Relaxed structures from a DFT study of SiH2Cl2 adsorbed on Si0.5Ge0.5(100), with OH on each dimer's Si and H on its Ge, on alternate sides of the row

They can include metastable forms and reference structures, such as a clean host or a free molecule. Learned potentials proposed many of the starting structures, and made any amorphous part.

A slab (Cl2Ge28H26O4Si29), relaxed in r2SCAN+rVV10 with the first 32 atoms held:
89
Lattice="11.0667 0 0 0 11.0667 0 0 0 32" pbc="T T F"
H 3.598 0.842 5.015
H 9.121 0.841 5.006
H 4.704 1.916 5.021
H 10.257 1.954 5.036
H 0.807 3.582 5.037
H 6.372 3.599 5.017
H 1.93 4.685 5.029
H 7.483 4.721 5.046
H 9.133 6.326 5.044
H 3.584 6.371 5
H 4.724 7.489 5.036
H 10.237 7.505 5.044
H 0.831 9.102 5.049
H 6.342 9.119 5.042
H 1.928 10.234 5.017
H 7.467 10.225 5.018
Ge 2.767 0 5.959
Ge 8.3 0 5.959
Si 0 2.767 5.959
Ge 5.533 2.767 5.959
Ge 2.767 5.533 5.959
Si 8.3 5.533 5.959
Si 0 8.3 5.959
Si 5.533 8.3 5.959
Si 1.383 1.383 7.343
Ge 6.917 1.383 7.343
Si 4.15 4.15 7.343
Ge 9.683 4.15 7.343
Si 1.383 6.917 7.343
Si 6.917 6.917 7.343
Ge 4.15 9.683 7.343
Ge 9.683 9.683 7.343
Si 2.723 2.808 8.672
Si 0.046 5.517 8.702
Ge 5.536 5.528 8.721
Ge 2.754 8.275 8.743
Si 8.258 8.308 8.686
Si 5.548 11.052 8.713
Ge 0.001 0.038 8.762
Ge 8.333 2.737 8.789
Ge 4.117 1.39 9.986
Ge 9.663 6.91 9.988
Si 1.362 4.128 10.127
Si 6.933 4.156 10.066
Si 1.395 9.693 10.065
Si 9.718 1.391 10.227
Ge 4.164 6.913 10.218
Ge 6.913 9.679 10.163
Ge 5.532 2.773 11.383
Si 8.279 5.547 11.352
Ge 11.052 8.32 11.388
Si 2.772 11.056 11.353
Si 0.036 2.76 11.569
Ge 2.721 5.485 11.607
Si 5.545 8.313 11.616
Ge 8.344 11.065 11.647
Si 1.458 1.289 12.816
Ge 9.637 4.235 12.833
Si 6.985 6.857 12.826
Si 4.095 9.765 12.816
Ge 1.292 6.964 12.941
Si 9.769 9.61 12.941
Ge 6.828 1.431 12.957
Ge 4.203 4.079 12.954
Si 5 0.418 14.131
Ge 3.263 2.162 14.148
Ge 7.745 3.372 14.124
Si 6.023 5.119 14.101
Ge 8.801 7.762 14.127
Ge 2.296 8.853 14.103
Si 0.54 10.566 14.062
Si 10.537 6.015 14.153
H 8.722 0.593 15.524
H 2.816 2.495 15.585
H 8.139 3.108 15.588
O 5.563 5.553 15.631
H 8.359 8.126 15.559
H 2.683 8.543 15.557
O 5.337 10.875 15.627
O 0.167 10.977 15.646
O 10.954 5.56 15.686
H 10.518 4.783 16.05
H 0.874 0.357 16.125
H 6.085 6.228 16.075
H 5.805 0.365 16.263
Si 9.056 0.722 16.949
Cl 10.338 2.289 17.341
H 9.518 10.585 17.647
Cl 7.265 1.241 17.872

A slab (Cl2Ge28H26O4Si29), relaxed in r2SCAN+rVV10 with the first 32 atoms held:
89
Lattice="11.0667 0 0 0 11.0667 0 0 0 32" pbc="T T F"
H 3.598 0.842 5.015
H 9.121 0.841 5.006
H 4.704 1.916 5.021
H 10.257 1.954 5.036
H 0.807 3.582 5.037
H 6.372 3.599 5.017
H 1.93 4.685 5.029
H 7.483 4.721 5.046
H 9.133 6.326 5.044
H 3.584 6.371 5
H 4.724 7.489 5.036
H 10.237 7.505 5.044
H 0.831 9.102 5.049
H 6.342 9.119 5.042
H 1.928 10.234 5.017
H 7.467 10.225 5.018
Ge 2.767 0 5.959
Ge 8.3 0 5.959
Si 0 2.767 5.959
Ge 5.533 2.767 5.959
Ge 2.767 5.533 5.959
Si 8.3 5.533 5.959
Si 0 8.3 5.959
Si 5.533 8.3 5.959
Si 1.383 1.383 7.343
Ge 6.917 1.383 7.343
Si 4.15 4.15 7.343
Ge 9.683 4.15 7.343
Si 1.383 6.917 7.343
Si 6.917 6.917 7.343
Ge 4.15 9.683 7.343
Ge 9.683 9.683 7.343
Si 2.724 2.809 8.674
Si 0.047 5.519 8.703
Ge 5.539 5.526 8.722
Ge 2.754 8.274 8.742
Si 8.257 8.307 8.688
Si 5.549 11.051 8.714
Ge 11.065 0.042 8.76
Ge 8.333 2.737 8.788
Ge 4.121 1.391 9.986
Ge 9.661 6.907 9.991
Si 1.366 4.133 10.129
Si 6.934 4.154 10.069
Si 1.394 9.695 10.057
Si 9.716 1.395 10.227
Ge 4.166 6.912 10.215
Ge 6.908 9.674 10.166
Si 2.771 11.054 11.345
Ge 5.535 2.77 11.389
Si 8.283 5.54 11.36
Ge 11.049 8.328 11.38
Ge 8.337 0 11.641
Si 0.037 2.767 11.567
Ge 2.73 5.489 11.61
Si 5.542 8.303 11.623
Si 1.459 1.292 12.801
Ge 9.638 4.229 12.848
Si 6.985 6.844 12.834
Si 4.085 9.762 12.813
Ge 1.29 6.975 12.931
Si 9.762 9.615 12.93
Ge 6.828 1.425 12.964
Ge 4.212 4.08 12.963
Si 4.99 0.411 14.128
Ge 3.261 2.16 14.141
Si 6.041 5.098 14.124
Si 10.531 6.026 14.142
Ge 8.798 7.771 14.12
Ge 2.274 8.874 14.106
Si 0.515 10.595 14.056
Ge 7.769 3.343 14.151
H 8.447 0.18 15.634
H 2.811 2.487 15.579
H 8.194 3.028 15.597
O 5.561 5.541 15.646
H 8.362 8.127 15.554
H 2.667 8.551 15.558
O 5.293 10.849 15.622
O 0.092 11.06 15.608
O 10.864 5.471 15.667
H 0.789 0.432 16.108
H 6.141 6.131 16.136
H 5.707 0.343 16.293
H 0.247 6.074 16.266
Si 8.811 0.529 17.016
H 9.793 1.602 17.205
Cl 7.065 1.246 17.894
Cl 9.347 9.929 18.07

A slab (Cl2Ge28H26O4Si29), relaxed in r2SCAN+rVV10 with the first 32 atoms held:
89
Lattice="11.0667 0 0 0 11.0667 0 0 0 32" pbc="T T F"
H 3.598 0.842 5.015
H 9.121 0.841 5.006
H 4.704 1.916 5.021
H 10.257 1.954 5.036
H 0.807 3.582 5.037
H 6.372 3.599 5.017
H 1.93 4.685 5.029
H 7.483 4.721 5.046
H 9.133 6.326 5.044
H 3.584 6.371 5
H 4.724 7.489 5.036
H 10.237 7.505 5.044
H 0.831 9.102 5.049
H 6.342 9.119 5.042
H 1.928 10.234 5.017
H 7.467 10.225 5.018
Ge 2.767 0 5.959
Ge 8.3 0 5.959
Si 0 2.767 5.959
Ge 5.533 2.767 5.959
Ge 2.767 5.533 5.959
Si 8.3 5.533 5.959
Si 0 8.3 5.959
Si 5.533 8.3 5.959
Si 1.383 1.383 7.343
Ge 6.917 1.383 7.343
Si 4.15 4.15 7.343
Ge 9.683 4.15 7.343
Si 1.383 6.917 7.343
Si 6.917 6.917 7.343
Ge 4.15 9.683 7.343
Ge 9.683 9.683 7.343
Si 2.725 2.808 8.676
Si 0.052 5.516 8.7
Ge 5.537 5.527 8.722
Ge 2.755 8.272 8.74
Si 8.256 8.307 8.688
Si 5.546 11.056 8.716
Ge 11.066 0.042 8.761
Ge 8.329 2.737 8.786
Ge 4.119 1.395 9.998
Ge 9.669 6.907 9.981
Si 1.369 4.133 10.132
Si 6.931 4.153 10.068
Si 1.397 9.693 10.055
Si 9.71 1.394 10.225
Ge 4.165 6.913 10.216
Ge 6.906 9.679 10.165
Si 8.297 5.533 11.342
Ge 5.532 2.781 11.405
Ge 11.049 8.328 11.375
Si 2.773 11.045 11.352
Ge 8.331 0.003 11.644
Si 0.032 2.764 11.56
Ge 2.729 5.495 11.618
Si 5.538 8.309 11.62
Si 1.443 1.281 12.789
Ge 9.637 4.223 12.846
Si 7.001 6.846 12.797
Si 4.085 9.758 12.836
Ge 1.29 6.984 12.932
Si 9.764 9.615 12.921
Ge 6.825 1.432 12.973
Ge 4.208 4.095 12.991
Si 4.978 0.43 14.134
Ge 3.234 2.156 14.123
Si 6.077 5.117 14.104
Si 10.535 6.021 14.135
Ge 8.802 7.766 14.107
Ge 2.256 8.887 14.12
Si 0.488 10.61 14.078
Ge 7.779 3.337 14.17
H 8.346 8.113 15.539
H 2.74 2.436 15.556
H 8.212 3.015 15.608
O 5.677 5.701 15.622
H 2.655 8.538 15.566
O 0.013 11.063 15.6
O 10.874 5.464 15.658
O 5.283 10.939 15.663
H 6.23 6.421 15.943
H 0.581 0.614 16.07
H 3.307 4.792 16.181
H 5.409 0.542 16.342
H 0.198 6.083 16.281
Cl 5.375 3.007 17.246
Si 3.982 4.515 17.453
H 4.62 5.659 18.116
Cl 2.531 3.818 18.731

A slab (Cl2Ge28H26O4Si29), relaxed in r2SCAN+rVV10 with the first 32 atoms held:
89
Lattice="11.0667 0 0 0 11.0667 0 0 0 32" pbc="T T F"
H 3.598 0.842 5.015
H 9.121 0.841 5.006
H 4.704 1.916 5.021
H 10.257 1.954 5.036
H 0.807 3.582 5.037
H 6.372 3.599 5.017
H 1.93 4.685 5.029
H 7.483 4.721 5.046
H 9.133 6.326 5.044
H 3.584 6.371 5
H 4.724 7.489 5.036
H 10.237 7.505 5.044
H 0.831 9.102 5.049
H 6.342 9.119 5.042
H 1.928 10.234 5.017
H 7.467 10.225 5.018
Ge 2.767 0 5.959
Ge 8.3 0 5.959
Si 0 2.767 5.959
Ge 5.533 2.767 5.959
Ge 2.767 5.533 5.959
Si 8.3 5.533 5.959
Si 0 8.3 5.959
Si 5.533 8.3 5.959
Si 1.383 1.383 7.343
Ge 6.917 1.383 7.343
Si 4.15 4.15 7.343
Ge 9.683 4.15 7.343
Si 1.383 6.917 7.343
Si 6.917 6.917 7.343
Ge 4.15 9.683 7.343
Ge 9.683 9.683 7.343
Si 2.723 2.81 8.674
Si 0.049 5.517 8.702
Ge 5.535 5.53 8.72
Ge 2.754 8.275 8.743
Si 8.258 8.306 8.688
Si 5.546 11.052 8.715
Ge 0.002 0.038 8.762
Ge 8.333 2.737 8.787
Ge 4.115 1.391 9.989
Ge 9.667 6.906 9.988
Si 1.368 4.135 10.131
Si 6.932 4.157 10.06
Si 1.397 9.692 10.066
Si 9.718 1.392 10.224
Ge 4.164 6.915 10.219
Ge 6.906 9.671 10.163
Si 8.282 5.54 11.348
Ge 5.531 2.778 11.381
Ge 11.054 8.318 11.387
Si 2.77 11.056 11.358
Si 0.039 2.764 11.563
Ge 2.726 5.498 11.619
Si 5.54 8.306 11.628
Ge 8.34 11.059 11.632
Si 1.451 1.293 12.813
Ge 9.638 4.229 12.831
Si 6.991 6.844 12.826
Si 4.086 9.764 12.83
Ge 6.83 1.427 12.938
Si 9.764 9.61 12.923
Ge 4.209 4.084 12.965
Ge 1.29 6.974 12.958
Si 5 0.429 14.119
Ge 3.258 2.165 14.143
Ge 7.785 3.322 14.142
Si 6.068 5.079 14.098
Ge 8.801 7.767 14.12
Ge 2.258 8.898 14.114
Si 0.483 10.613 14.081
Si 10.52 6.008 14.151
H 2.819 2.497 15.583
H 8.182 2.998 15.594
O 5.636 5.538 15.648
H 2.909 5.78 15.64
H 8.357 8.123 15.551
H 2.676 8.586 15.563
O 5.358 10.925 15.635
O 11.066 11.052 15.604
O 10.802 5.397 15.655
H 0.589 0.559 16.102
H 5.843 0.446 16.22
H 6.335 5.944 16.17
H 0.151 5.961 16.322
Si 3.262 6.118 17.027
H 4.27 7.164 17.229
Cl 1.528 6.877 17.894
Cl 3.747 4.433 18.076
